Relaxed crystal structures

As2I4 (P-1), relaxed in r2SCAN+D4:
{"group": "P-1", "cell": {"a": 4.611, "b": 7.137, "c": 7.59, "alpha": 80.91, "beta": 73.31, "gamma": 86.12}, "sites": [["As", "2i", 0.1028, 0.1632, 0.4568], ["I", "2i", 0.0803, 0.7719, 0.8393], ["I", "2i", 0.3398, 0.6992, 0.2979]]}

AsI3 (R-3), relaxed in rev-vdW-DF2:
{"group": "R-3", "cell": {"a": 7.127, "c": 20.125}, "sites": [["As", "6c", 0, 0, 0.1706], ["I", "18f", 0.3366, 0.3262, 0.083]]}

As2OI4 (P-1), relaxed in r2SCAN+D4:
{"group": "P-1", "cell": {"a": 6.017, "b": 9.053, "c": 10.252, "alpha": 106.23, "beta": 86.44, "gamma": 74.36}, "sites": [["O", "2i", 1.0385, 0.0751, 0.1469], ["As", "2i", 0.9329, 0.2436, 0.0842], ["As", "2i", 1.036, 0.0965, 0.3282], ["I", "2i", 0.7947, 0.4732, 0.3191], ["I", "2i", 0.324, 0.2852, 0.0042], ["I", "2i", 0.1442, 0.7898, 0.2962], ["I", "2i", 0.4355, 0.1507, 0.3655]]}

As2I4·H2O (P1), relaxed in r2SCAN+D4:
{"group": "P1", "cell": {"a": 6.788, "b": 6.955, "c": 7.264, "alpha": 110.54, "beta": 82.27, "gamma": 66.14}, "sites": [["As", "1a", 0.48, 0.489, 0.679], ["As", "1a", 0.6317, 0.4897, -0.025], ["I", "1a", 0.5073, 0.0839, 0.5048], ["I", "1a", -0.1205, 1.0459, 0.8673], ["I", "1a", 0.2471, 0.596, 0.2139], ["I", "1a", 0.8651, 0.4165, 0.4732], ["O", "1a", 0.4116, 0.9229, 0.9761], ["H", "1a", 0.5071, 0.9833, 0.9362], ["H", "1a", 0.2606, 1.0246, 0.9817]]}

As2NH3I4 (P1), relaxed in r2SCAN+D4:
{"group": "P1", "cell": {"a": 6.792, "b": 6.916, "c": 7.385, "alpha": 108.54, "beta": 80.33, "gamma": 66.17}, "sites": [["As", "1a", 0.48, 0.489, 0.679], ["As", "1a", 0.6425, 0.5046, 0.9604], ["I", "1a", 0.5044, 0.0874, 0.5396], ["I", "1a", 0.9053, 0.0419, 0.8597], ["I", "1a", 0.273, 0.5982, 0.2239], ["I", "1a", 0.8612, 0.4199, 0.4588], ["N", "1a", 0.4352, 0.9163, 0.011], ["H", "1a", 0.4227, 1.0036, 0.1558], ["H", "1a", 0.5338, 0.9502, -0.0805], ["H", "1a", 0.2752, 0.9827, 0.0018]]}

As2NH3I4 (P1), relaxed in r2SCAN+D4:
{"group": "P1", "cell": {"a": 4.632, "b": 8.848, "c": 7.559, "alpha": 93.54, "beta": 73.25, "gamma": 72.12}, "sites": [["As", "1a", 0.011, 0.139, 0.501], ["As", "1a", 0.927, 0.8701, 0.4954], ["I", "1a", 0.1365, 0.7964, 0.7731], ["I", "1a", 0.8004, 0.1819, 0.2194], ["I", "1a", 0.4389, 0.7245, 0.2099], ["I", "1a", 0.4936, 0.2521, 0.7904], ["N", "1a", 0.9594, 0.4558, 0.5029], ["H", "1a", 0.7414, 0.5325, 0.5095], ["H", "1a", 0.015, 0.4954, 0.6133], ["H", "1a", 0.1223, 0.4643, 0.3846]]}

As2NH3I4 (P1), relaxed in rev-vdW-DF2:
{"group": "P1", "cell": {"a": 4.516, "b": 8.773, "c": 7.487, "alpha": 93.55, "beta": 73.29, "gamma": 73.4}, "sites": [["As", "1a", 0.011, 0.141, 0.501], ["As", "1a", 0.9222, 0.8656, 0.4947], ["I", "1a", 0.1418, 0.7911, 0.7773], ["I", "1a", 0.7847, 0.1766, 0.2151], ["I", "1a", 0.4478, 0.7228, 0.2034], ["I", "1a", 0.4745, 0.2413, 0.7955], ["N", "1a", 0.952, 0.4545, 0.5035], ["H", "1a", 0.7262, 0.5311, 0.514], ["H", "1a", 0.0159, 0.4936, 0.6147], ["H", "1a", 0.1155, 0.466, 0.3816]]}

HAsOI2 (P-1), relaxed in r2SCAN+D4:
{"group": "P-1", "cell": {"a": 6.116, "b": 6.87, "c": 7.878, "alpha": 88.71, "beta": 61.86, "gamma": 72.35}, "sites": [["As", "2i", 0.829, 0.2089, 0.2276], ["O", "2i", 0.9964, 0.9388, 0.1659], ["H", "2i", 0.0686, 0.8793, 0.2493], ["I", "2i", 0.5975, 0.2269, 0.6069], ["I", "2i", 0.2111, 0.3435, 0.1735]]}
